Relaxed structures: amorphous SiO2/HfO2 with an oxide layer of 50% B and 50% Te

Each slab has the added oxide between SiO2 below and HfO2 above. Learned potentials melted, quenched and relaxed it. DFT then relaxed only its middle, for up to 12 steps.

A slab (B4Hf24O110Si24Te4), relaxed in r2SCAN:
166
Lattice="10.5 0 0 0 10.5 0 0 0 29" pbc="T T F"
O 9.397 2.346 5.08
O 0.727 4.237 5.113
O 8.346 4.826 5.087
O 1.41 1.772 5.55
Si 9.644 3.925 5.482
O 10.32 10.194 5.571
O 6.551 6.678 5.693
O 3.377 3.662 5.757
Si 10.37 1.303 5.866
Si 1.814 3.294 5.96
O 2.364 9.515 6.075
Si 7.235 5.285 6.203
O 6.019 4.172 6.348
O 4.699 8.564 6.299
Si 0.819 9.331 6.525
O 4.219 6.012 6.618
Si 4.443 4.417 6.741
Si 5.361 7.169 6.685
O 0.429 7.787 6.854
O 9.6 4.135 7.069
Si 3.451 9.07 7.203
O 9.992 1.498 7.447
O 1.483 3.366 7.558
O 7.773 5.666 7.713
O 2.749 7.837 8.04
O 0.869 9.965 8.025
Si 0.24 4.218 8.187
Si 1.226 7.245 8.202
O 5.928 7.349 8.213
O 4.053 10.207 8.206
O 4.112 3.984 8.266
O 0.948 5.666 8.299
Si 10.428 0.563 8.701
Si 7.219 6.645 8.908
O 6.51 0.672 9.133
O 9.085 10.495 9.316
O 7.86 8.042 9.508
Si 5.087 10.414 9.455
O 9.988 3.9 9.563
O 0.671 7.774 9.635
O 0.813 1.381 9.721
Si 3.75 4.176 9.823
Si 7.844 0.663 10.091
O 3.415 5.738 10.187
O 7.129 5.734 10.244
O 5.468 9.036 10.237
O 2.463 3.298 10.342
O 4.315 0.909 10.474
O 8.285 2.115 10.623
Si 6.976 8.642 10.772
Si 1.398 2.216 10.943
Si 9.295 3.354 10.938
O 4.986 3.804 10.852
Si 0.326 7.388 11.153
O 7.561 10.085 11.284
O 9.406 6.733 11.374
Si 7.959 6.033 11.707
Si 3.001 6.15 11.707
O 0.143 2.858 11.75
O 8.482 4.42 11.79
O 1.4 6.33 11.783
O 2.138 1.12 11.88
O 7.04 7.536 11.947
Si 3.738 0.938 11.969
O 0.318 8.802 11.959
O 3.634 7.552 12.191
Si 4.64 3.77 12.438
O 3.488 4.911 12.671
O 4.164 10.101 12.74
O 4.283 2.225 12.785
B 0.813 9.453 13.029
Si 3.508 8.731 13.287
O 7.97 5.962 13.511
O 5.781 4.014 13.602
O 0.08 10.485 13.56
O 1.968 9.084 13.664
Te 8.619 7.501 14.346
O 1.957 2.189 14.543
O 10.375 6.762 14.511
O 4.237 8.31 14.628
Te 0.103 4.792 14.82
O 9.772 2.117 14.954
Te 0.804 0.945 15.11
O 7.492 2.437 15.071
Te 5.676 2.936 15.193
B 8.554 1.602 15.407
B 5.209 8.781 15.466
O 6.247 7.886 15.634
O 9.121 4.676 15.93
O 8.546 0.437 16.063
O 1.387 4.929 16.132
O 5.157 9.979 16.079
O 8.371 7.192 16.231
O 5.794 4.363 16.336
B 7.091 7.734 16.758
O 7.27 8.892 17.613
O 6.704 6.636 17.74
Hf 8.724 5.431 17.774
O 3.317 1.169 17.897
O 0.002 1.26 17.916
O 3.398 3.958 17.857
O 10.498 6.553 17.924
O 3.218 9.159 17.888
O 10.401 9.28 17.886
O 6.755 1.066 17.988
O 3.43 6.409 17.979
Hf 4.949 10.418 18.021
Hf 8.687 10.494 18.069
Hf 5.077 5.126 18.188
Hf 1.645 5.174 18.204
Hf 1.62 10.337 18.345
O 10.127 4.128 18.418
O 7.373 4.096 18.524
Hf 3.398 2.578 19.38
Hf 3.391 7.798 19.419
Hf 10.352 7.87 19.426
O 5.209 8.971 19.432
Hf 6.765 2.446 19.45
Hf 0.019 2.517 19.459
Hf 6.941 7.855 19.476
O 5.117 3.697 19.619
O 1.704 3.697 19.66
O 8.601 9.122 19.705
O 8.652 1.467 19.783
O 8.599 6.494 19.767
O 1.607 8.97 19.798
O 1.653 1.179 19.913
O 5.053 1.187 19.883
O 5.197 6.445 19.893
O 1.655 6.454 19.892
O 3.386 2.365 21.55
O 6.886 2.367 21.551
O 10.38 2.369 21.553
O 3.385 7.617 21.563
O 6.887 7.619 21.564
O 10.379 7.62 21.565
O 3.387 10.338 21.748
O 3.388 5.091 21.754
O 6.889 5.092 21.756
O 10.388 5.093 21.758
O 6.888 10.339 21.751
O 10.387 10.34 21.751
Hf 1.637 0.954 22.034
Hf 5.139 0.953 22.034
Hf 8.637 0.957 22.037
Hf 1.638 6.206 22.048
Hf 5.14 6.205 22.047
Hf 8.637 6.209 22.051
Hf 3.388 3.616 23.137
Hf 6.889 3.616 23.139
Hf 10.388 3.617 23.14
Hf 3.388 8.872 23.143
Hf 6.888 8.871 23.145
Hf 10.386 8.873 23.146
O 1.637 2.323 23.505
O 5.138 2.322 23.506
O 8.636 2.324 23.511
O 1.635 7.577 23.518
O 5.137 7.576 23.519
O 8.635 7.577 23.526
O 1.641 4.764 23.571
O 5.138 4.763 23.57
O 8.639 4.765 23.572
O 1.639 10.019 23.565
O 5.136 10.019 23.566
O 8.638 10.02 23.568

A slab (B4Hf24O110Si24Te4), relaxed in r2SCAN:
166
Lattice="10.5 0 0 0 10.5 0 0 0 30" pbc="T T F"
O 9.19 0.723 5.519
O 6.332 1.3 5.499
O 3.861 0.31 5.662
O 1.359 10.039 5.745
O 3.289 8.157 5.926
O 3.444 5.372 6.078
Si 7.74 1.018 6.273
Si 2.856 9.693 6.308
Si 10.483 0.13 6.39
Si 4.929 1.329 6.352
O 4.402 2.863 6.432
Si 3.821 6.833 6.705
O 5.456 6.79 6.722
Si 3.469 4.04 7.028
O 7.414 4.981 6.991
O 1.947 3.514 7.077
O 8.003 7.577 7.088
O 7.447 10.14 7.055
O 9.841 3.925 7.226
O 0.426 1.409 7.26
O 7.867 2.301 7.26
O 9.927 9.384 7.264
Si 6.879 6.454 7.416
Si 0.567 2.962 7.652
Si 8.284 3.799 7.687
Si 8.409 9.022 7.693
O 5.157 0.792 7.886
O 3.045 9.826 7.938
O 3.082 6.84 8.183
O 3.98 4.497 8.533
O 5.314 8.679 8.706
Si 4.472 10.071 8.711
O 6.716 6.516 9.036
O 0.556 2.949 9.27
O 8.104 3.951 9.279
Si 3.433 5.792 9.34
O 8.279 9.181 9.285
Si 5.674 7.496 9.786
O 5.949 2.411 9.852
O 4.405 0.223 10.211
O 3.137 2.493 10.168
O 2.149 5.442 10.179
O 4.47 6.567 10.313
Si 1.533 2.564 10.527
Si 7.299 3.136 10.465
Si 4.581 1.82 10.566
Si 7.842 8.834 10.808
O 1.114 1.068 10.983
O 6.344 8.256 11.009
O 8.308 2.111 11.247
O 8.76 7.648 11.353
O 0.451 9.025 11.608
O 1.299 3.67 11.738
O 6.718 4.076 11.667
Si 1.568 5.28 11.67
O 0.261 6.203 11.684
O 7.876 10.125 11.718
O 4.889 2.163 12.137
Si 10.183 7.653 12.065
Si 0.735 0.041 12.161
Si 8.368 0.973 12.42
O 4.288 4.644 12.441
Si 5.496 3.598 12.637
O 2.503 6.016 12.81
O 9.914 0.685 12.896
B 3.845 5.801 12.999
O 2.013 10.422 13.144
O 7.367 1.296 13.644
O 4.727 6.599 13.68
O 9.989 7.668 13.667
O 4.074 8.848 14.064
O 5.937 3.612 14.199
Si 2.623 9.5 14.326
B 4.86 7.773 14.428
O 1.609 8.266 14.576
B 6.667 0.694 14.713
B 0.396 7.64 14.673
O 5.345 1.021 14.928
O 5.742 7.778 15.461
O 7.327 10.323 15.51
O 2.728 0.048 15.577
Te 5.872 4.796 15.687
O 3.999 4.97 15.723
O 0.013 6.986 15.82
Te 4.149 0.874 16.541
Te 10.374 1.831 16.744
O 1.38 2.867 16.857
O 9.006 3.096 16.901
Hf 6.779 8.992 16.881
O 5.861 3.542 17.032
Te 3.239 6.41 17.048
Si 10.367 7.933 17.13
O 8.945 8.725 17.068
O 4.979 9.822 17.095
O 1.206 8.811 17.181
O 1.864 5.335 17.626
O 4.473 5.67 18.332
O 2.934 0.386 18.399
O 10.216 7.239 18.617
O 7.046 7.633 18.608
O 7.289 10.191 18.559
O 10.384 1.978 18.688
O 3.179 7.683 18.681
O 6.856 2.295 18.918
O 3.491 2.98 18.937
Hf 1.57 3.697 18.925
Hf 8.582 3.386 18.961
Hf 1.933 9.26 19.018
Hf 5.377 3.777 19.125
O 10.461 9.845 19.142
O 7.307 4.864 19.273
Hf 8.674 8.904 19.258
O 10.182 4.585 19.428
O 5.001 0.023 20.291
Hf 6.765 0.843 20.307
Hf 3.454 1.271 20.274
O 1.972 5.233 20.274
Hf 3.603 6.502 20.315
Hf 6.752 6.551 20.281
Hf 0.199 6.314 20.352
Hf 10.438 0.88 20.477
O 5.152 5.184 20.602
O 1.829 0.002 20.682
O 8.812 2.442 20.738
O 1.539 2.515 20.681
O 1.658 7.753 20.73
O 5.208 2.501 20.805
O 8.697 7.399 20.755
O 5.179 7.726 20.814
O 8.588 10.31 20.756
O 3.433 1.317 22.442
O 6.936 1.316 22.442
O 10.437 1.316 22.441
O 3.434 6.566 22.446
O 6.933 6.568 22.445
O 10.437 6.567 22.445
O 3.435 3.839 22.638
O 6.935 3.839 22.636
O 10.434 3.838 22.633
O 3.438 9.091 22.635
O 6.934 9.088 22.639
O 10.434 9.088 22.636
Hf 1.684 2.72 22.926
Hf 5.184 2.721 22.926
Hf 8.684 2.72 22.926
Hf 1.685 7.971 22.929
Hf 5.183 7.969 22.932
Hf 8.684 7.97 22.93
Hf 3.436 0.055 24.023
Hf 6.935 0.054 24.025
Hf 10.435 0.055 24.022
Hf 3.434 5.304 24.027
Hf 6.935 5.304 24.025
Hf 10.435 5.304 24.024
O 1.683 1.344 24.399
O 5.185 1.339 24.393
O 8.684 1.34 24.395
O 1.684 6.595 24.401
O 5.182 6.59 24.401
O 8.685 6.591 24.399
O 5.186 4.149 24.455
O 1.682 4.153 24.453
O 8.685 4.151 24.453
O 1.686 9.405 24.452
O 5.184 9.399 24.46
O 8.685 9.401 24.456

A slab (B4Hf24O110Si24Te4), relaxed in r2SCAN:
166
Lattice="10.5 0 0 0 10.5 0 0 0 29" pbc="T T F"
O 4.816 9.271 5.036
O 5.303 1.534 5.162
O 7.318 10.379 5.247
O 2.946 6.941 5.259
O 1.127 8.597 5.35
O 5.71 4.229 5.463
Si 5.718 0.02 5.61
O 1.994 0.681 5.68
O 5.503 6.865 5.744
O 0.053 6.23 5.826
Si 4.252 7.87 5.752
Si 1.434 7.113 5.945
Si 5.011 2.874 6.044
O 3.381 3.003 6.01
O 7.854 5.862 5.962
O 9.991 10.393 5.953
O 0.699 2.908 6.12
O 8.59 2.023 6.237
Si 1.025 9.971 6.179
Si 8.499 0.38 6.259
Si 6.28 5.552 6.25
Si 2.096 2.129 6.436
Si 9.253 5.872 6.794
Si 9.8 2.844 6.967
O 5.594 0.103 7.233
O 3.852 8.416 7.219
O 9.397 4.352 7.333
O 5.571 2.79 7.589
O 1.685 7.072 7.565
O 1.512 9.627 7.709
O 8.112 10.235 7.702
O 6.005 5.307 7.852
O 2.183 1.842 8.04
O 9.069 6.907 8.058
Si 2.499 8.381 8.1
O 10.091 1.973 8.303
Si 6.66 10.375 8.415
Si 5.738 3.947 8.728
Si 0.986 1.689 9.144
O 6.062 9.089 9.159
O 6.763 1.052 9.524
Si 8.863 7.347 9.605
O 9.443 8.854 9.618
O 4.455 3.765 9.683
O 7.042 3.904 9.745
O 2.869 8.257 9.65
O 0.833 0.246 9.847
O 1.336 2.635 10.443
O 7.398 7.428 10.401
O 9.728 6.283 10.451
Si 10.094 9.999 10.537
O 3.866 5.951 10.702
Si 6.277 8.603 10.681
O 9.021 0.66 10.891
Si 7.431 0.857 10.992
Si 3.401 7.467 10.97
Si 4.293 4.481 11.134
Si 7.159 3.84 11.38
O 4.857 8.184 11.365
O 6.798 9.927 11.55
O 7.181 2.242 11.81
Si 2.109 2.486 11.856
O 5.727 4.434 11.924
O 0.081 9.278 11.873
O 2.957 1.061 11.996
O 3.178 3.694 12.006
O 8.434 4.659 12.014
Si 9.543 5.894 12.02
O 2.164 7.381 11.963
O 0.526 5.685 12.665
O 8.956 7.254 12.761
B 1.459 6.737 13.047
Si 9.915 8.528 13.136
O 1.113 2.45 13.157
Te 3.856 0.524 13.628
O 3.038 9.342 13.697
O 0.702 7.829 13.857
O 9.141 9.657 13.952
O 2.486 6.423 14.099
B 1.32 1.962 14.419
O 2.586 1.402 14.766
Te 2.564 8.001 15.131
O 7.701 1.443 15.344
O 0.373 1.99 15.4
O 5.297 10.096 15.444
Hf 9.246 0.209 15.588
O 4.358 7.518 15.585
Te 6.12 8.453 15.781
Te 6.117 1.97 16.237
O 0.395 9.783 16.25
O 9.934 4.525 16.363
O 7.946 9.405 16.425
O 2.17 4.473 16.578
O 7.105 3.482 16.78
B 10.025 5.693 16.985
O 0.725 6.41 17.034
B 1.913 5.701 17.109
Hf 0.735 3.146 17.221
O 6.056 8.354 17.706
O 6.391 0.848 17.82
O 8.994 6.135 17.827
O 9.202 0.754 17.94
O 1.643 1.358 17.874
O 4.798 2.729 17.858
O 2.88 6.23 17.925
Hf 0.573 10.104 18.144
Hf 7.675 4.516 18.341
O 5.806 5.429 18.304
Hf 7.644 9.677 18.438
O 9.728 3.396 18.648
Hf 3.932 4.418 18.585
O 9.54 8.863 18.812
O 1.965 3.641 18.915
O 1.824 8.853 18.852
Hf 5.62 1.806 19.604
O 7.346 3.016 19.629
Hf 5.742 7.104 19.609
Hf 9.102 1.837 19.683
Hf 2.443 1.856 19.727
Hf 9.254 7.105 19.717
Hf 2.499 7.282 19.721
O 4.223 8.248 19.835
O 7.4 8.245 19.86
O 7.499 0.507 20.107
O 4.026 0.605 20.075
O 0.5 0.855 20.117
O 4.134 3.141 20.146
O 7.703 5.738 20.11
O 0.561 6.306 20.113
O 4.02 5.751 20.175
O 2.293 1.772 21.795
O 5.789 1.768 21.797
O 9.293 1.767 21.801
O 2.295 7.021 21.803
O 5.791 7.018 21.806
O 9.29 7.017 21.806
O 2.288 4.495 21.998
O 5.789 4.494 21.997
O 9.294 4.49 21.997
O 2.289 9.746 22.001
O 5.792 9.74 21.996
O 9.29 9.742 21.992
Hf 0.539 0.358 22.282
Hf 4.042 0.355 22.283
Hf 7.54 0.356 22.282
Hf 0.541 5.606 22.29
Hf 4.04 5.608 22.291
Hf 7.543 5.607 22.288
Hf 2.29 3.018 23.383
Hf 5.789 3.02 23.381
Hf 9.291 3.021 23.384
Hf 2.29 8.271 23.387
Hf 5.792 8.269 23.387
Hf 9.291 8.274 23.385
O 0.548 1.725 23.756
O 4.042 1.725 23.755
O 7.534 1.728 23.753
O 0.539 4.165 23.816
O 4.036 4.165 23.811
O 7.542 4.168 23.808
O 0.547 6.978 23.759
O 4.041 6.975 23.765
O 7.543 6.977 23.761
O 0.536 9.418 23.81
O 4.042 9.415 23.809
O 7.542 9.419 23.809

A slab (B4Hf24O110Si24Te4), relaxed in r2SCAN:
166
Lattice="10.5 0 0 0 10.5 0 0 0 29" pbc="T T F"
O 3.835 1.949 5.101
O 5.42 7.312 5.1
O 4.566 9.791 5.184
O 4.214 4.76 5.348
O 7.179 9.641 5.262
O 2.009 0.063 5.535
O 2.869 7.014 5.639
O 0.617 8.298 5.592
O 9.753 10.49 5.593
Si 3.579 0.453 5.745
O 0.619 5.64 5.728
Si 5.799 8.831 5.666
Si 4.319 6.324 5.844
Si 3.627 3.347 5.947
O 7.817 1.751 5.951
Si 8.202 0.136 6.074
O 2.006 3.444 6.125
Si 0.658 9.84 6.09
O 9.778 3.491 6.235
Si 1.352 7.005 6.188
Si 0.667 4.243 6.558
Si 8.435 2.931 6.935
O 3.978 0.544 7.323
O 4.425 3.103 7.343
O 5.976 8.555 7.259
O 4.625 6.351 7.446
O 7.401 4.099 7.458
O 0.725 9.852 7.698
O 8.092 10.269 7.668
O 1.272 7.04 7.821
Si 4.677 1.736 8.181
O 0.771 4.534 8.156
O 8.822 2.155 8.302
Si 5.634 7.336 8.272
O 6.238 1.427 8.505
Si 7.788 0.97 8.717
O 6.863 6.361 8.722
Si 6.892 4.74 8.901
Si 1.145 5.901 8.989
Si 0.634 10.062 9.261
O 5.412 4.278 9.406
O 5.005 7.959 9.64
O 0.149 1.073 9.711
O 4.094 2.003 9.664
O 9.985 9.031 9.738
O 2.437 5.718 9.941
O 10.493 6.461 9.949
O 2.114 10.015 9.895
O 7.848 4.189 10.121
O 7.916 0.351 10.18
B 0.393 2.23 10.256
Si 4.75 3.245 10.489
Si 9.793 7.721 10.703
O 0.559 3.319 10.783
Si 4.56 7.77 11.201
O 8.474 7.087 11.321
O 3.551 3.823 11.363
Si 3.067 5.353 11.404
Si 2.613 9.868 11.44
O 5.975 2.894 11.502
Si 7.487 3.458 11.546
O 3.048 8.312 11.484
O 4.458 6.206 11.564
O 3.957 0.203 11.846
Si 8.116 0.61 11.757
O 8.448 2.197 11.879
O 0.168 8.281 11.999
O 5.475 8.62 12.242
B 0.104 9.626 12.289
O 1.309 10.293 12.344
O 9.388 10.296 12.35
O 6.729 0.309 12.525
Te 9.457 5.45 12.543
O 2.121 5.57 12.671
Si 5.245 10.168 12.745
O 7.79 4.536 12.75
O 0.109 4.488 13.919
O 9.076 6.679 13.95
Si 1.479 5.349 14.166
O 4.858 10.441 14.278
B 10.179 7.386 14.425
O 0.929 6.846 14.579
O 10.074 8.669 14.779
B 3.766 0.203 15.142
O 0.22 0.628 15.095
O 2.794 9.713 15.206
O 2.534 4.947 15.294
Te 8.91 0.255 15.369
Te 5.965 7.415 15.478
O 3.67 1.318 15.881
Hf 1.038 9.467 16.011
O 5.33 5.695 16.127
O 7.581 8.176 16.136
O 8.573 1.88 16.217
O 4.786 8.421 16.494
Hf 3.62 5.022 16.972
O 9.547 9.881 17.002
O 1.432 7.918 17.413
O 1.823 0.007 17.707
O 1.983 3.39 17.733
O 4.513 3.409 17.66
Hf 3.338 1.734 17.862
O 7.049 3.437 17.922
O 7.283 0.034 18.021
Te 8.139 5.223 17.972
Hf 3.391 8.72 18.008
O 4.396 10.467 17.974
O 6.803 6.958 18.126
Hf 8.313 1.883 18.21
O 3.699 6.664 18.156
Hf 8.222 8.597 18.186
O 9.475 3.889 18.544
O 9.398 6.715 18.465
O 10.039 1.561 19.161
Hf 0.813 3.424 19.299
Hf 0.723 7.209 19.251
O 9.953 8.939 19.379
Hf 0.737 10.499 19.442
Hf 5.807 10.472 19.436
Hf 5.694 3.425 19.454
O 4.64 1.738 19.584
Hf 5.457 6.802 19.561
O 4.662 8.66 19.611
O 1.395 5.332 19.706
O 2.007 1.717 19.825
O 7.318 5.169 19.776
O 2.03 8.756 19.834
O 7.182 1.761 19.928
O 4.648 5.046 19.87
O 7.215 8.808 19.919
O 0.832 3.487 21.533
O 6.077 3.503 21.532
O 0.835 6.99 21.534
O 6.08 6.993 21.532
O 0.829 10.496 21.527
O 6.079 10.49 21.524
O 3.356 3.497 21.731
O 8.605 3.496 21.726
O 3.359 6.994 21.727
O 8.611 6.991 21.721
O 3.356 10.495 21.72
O 8.602 10.492 21.731
Hf 2.24 1.744 22.013
Hf 7.493 1.745 22.013
Hf 2.243 5.245 22.019
Hf 7.489 5.245 22.016
Hf 2.243 8.745 22.011
Hf 7.492 8.74 22.013
Hf 4.827 3.496 23.117
Hf 10.077 3.492 23.115
Hf 4.828 6.995 23.117
Hf 10.076 6.99 23.114
Hf 4.827 10.494 23.108
Hf 10.079 10.491 23.112
O 0.87 1.74 23.487
O 3.679 1.743 23.539
O 6.119 1.746 23.48
O 8.93 1.745 23.54
O 0.87 5.24 23.489
O 3.679 5.248 23.548
O 6.121 5.247 23.491
O 8.929 5.245 23.543
O 0.87 8.747 23.481
O 3.68 8.748 23.538
O 6.12 8.745 23.484
O 8.93 8.737 23.54

A slab (B4Hf24O110Si24Te4), relaxed in r2SCAN:
166
Lattice="10.5 0 0 0 10.5 0 0 0 29" pbc="T T F"
O 3.696 0.195 5.095
O 1.957 2.213 5.132
O 0.95 10.071 5.181
O 6.264 9.827 5.295
O 7.103 7.134 5.468
O 8.821 9.131 5.478
Si 2.177 0.62 5.555
O 6.562 4.452 5.563
O 1.336 4.87 5.649
O 9.173 5.46 5.559
O 0.394 7.495 5.81
O 3.919 3.954 5.907
Si 7.304 8.705 5.923
Si 5.102 0.3 5.951
Si 2.313 3.588 5.999
Si 7.601 5.665 6.005
Si 10.387 9.056 5.966
O 5.554 1.892 6.071
Si 0.138 5.901 6.159
Si 5.445 3.518 6.365
O 2.238 0.575 7.163
O 4.855 10.169 7.435
O 2.057 3.175 7.546
O 6.982 8.707 7.536
O 10.259 9.547 7.508
O 7.612 5.646 7.628
O 0.058 5.784 7.774
O 5.776 3.847 7.955
Si 1.889 1.726 8.231
O 4.657 7.613 8.341
Si 5.565 8.991 8.301
O 0.335 1.472 8.627
Si 6.919 4.729 8.759
Si 10.296 10.442 8.837
O 1.892 7.171 8.861
Si 0.746 6.021 9.184
Si 3.417 7.344 9.398
O 2.811 1.577 9.53
O 8.848 0.057 9.558
O 8.205 4.148 9.618
O 5.912 9.607 9.743
O 1.533 4.768 9.863
O 6.105 5.503 9.922
O 0.789 9.682 9.9
O 9.94 6.213 10.133
O 3.698 6.038 10.302
O 3.496 8.549 10.483
O 5.147 1.484 10.685
Si 8.98 5.056 10.766
Si 3.616 1.981 10.861
Si 2.735 4.917 10.945
Si 5.809 0.06 11.04
O 3.561 3.567 11.072
Si 8.781 0.177 11.182
Si 0.658 9.214 11.447
Si 6.277 5.947 11.492
O 9.59 1.492 11.628
O 5.761 7.497 11.608
O 7.267 0.263 11.673
O 9.894 4.084 11.684
O 7.898 5.833 11.692
O 1.095 7.684 11.725
Si 4.385 8.312 11.835
O 9.573 9.404 11.82
O 3.039 1.37 12.218
O 4.907 9.813 12.184
O 2.206 5.431 12.4
O 1.513 10.089 12.476
Si 9.831 2.745 12.59
O 5.489 5.187 12.659
B 2.464 0.414 12.994
Si 1.927 6.97 12.954
O 3.432 7.689 12.99
O 0.781 2.472 13.339
O 8.72 2.91 13.727
O 7.696 8.541 14.229
O 2.809 0.298 14.296
O 1.163 6.994 14.336
O 8.973 6.183 14.61
Te 9.57 7.925 14.618
Te 5.041 5.365 14.744
Te 1.69 3.393 14.755
O 6.7 4.636 14.929
Te 5.962 8.944 14.897
Hf 8.628 4.277 15.116
O 6.335 0.383 15.304
O 0.217 4.25 15.426
O 5.537 6.97 15.804
O 1.78 2.103 16.13
O 4.516 4.091 16.23
Hf 2.632 10.443 16.223
O 9.294 8.155 16.458
O 4.205 9.229 16.465
B 6.637 0.111 16.61
O 1.458 8.962 16.564
O 6.653 9.169 16.777
O 8.358 3.48 16.901
O 6.83 0.948 17.622
B 4.556 4.031 17.571
O 3.14 0.957 17.949
O 3.358 6.505 17.923
Hf 4.951 7.995 17.931
O 0.249 0.964 17.989
B 8.99 3.647 18.049
O 10.447 6.361 18.069
Hf 1.589 7.707 18.079
O 10.357 3.554 18.237
O 3.386 3.676 18.232
O 6.899 7.035 18.276
Hf 1.619 2.4 18.376
O 5.532 4.456 18.449
Hf 8.852 7.822 18.365
O 3.079 8.787 18.953
O 0.178 8.733 19.102
O 8.423 4.232 19.185
O 8.34 9.541 19.22
O 5.433 9.478 19.252
Hf 6.884 0.452 19.544
Hf 10.173 0.111 19.596
Hf 3.285 5.293 19.596
Hf 6.82 5.535 19.567
Hf 3.628 0.061 19.658
Hf 10.449 5.131 19.65
O 1.637 3.988 19.854
O 1.662 6.508 20.046
O 1.682 1.146 20.096
O 5.136 1.391 20.141
O 8.627 1.402 20.133
O 5.028 6.472 20.105
O 8.698 6.577 20.094
O 6.886 5.383 21.75
O 3.377 0.133 21.753
O 6.881 0.133 21.753
O 10.38 0.133 21.754
O 3.384 5.384 21.753
O 10.381 5.382 21.752
O 6.887 2.662 21.95
O 3.384 7.912 21.947
O 6.883 7.911 21.945
O 10.384 7.911 21.947
O 3.385 2.66 21.953
O 10.384 2.661 21.951
Hf 1.633 1.549 22.239
Hf 8.634 1.548 22.239
Hf 5.136 1.551 22.237
Hf 1.634 6.8 22.234
Hf 5.133 6.799 22.233
Hf 8.633 6.799 22.232
Hf 3.385 4.135 23.339
Hf 6.887 4.138 23.337
Hf 10.384 4.135 23.339
Hf 3.382 9.386 23.337
Hf 6.882 9.383 23.336
Hf 10.382 9.385 23.337
O 1.631 0.18 23.711
O 5.131 0.182 23.709
O 8.632 0.182 23.714
O 1.635 5.43 23.708
O 5.136 5.431 23.706
O 8.634 5.434 23.71
O 1.633 2.989 23.767
O 5.138 2.991 23.764
O 8.635 2.992 23.764
O 1.633 8.24 23.759
O 5.134 8.239 23.76
O 8.631 8.241 23.756
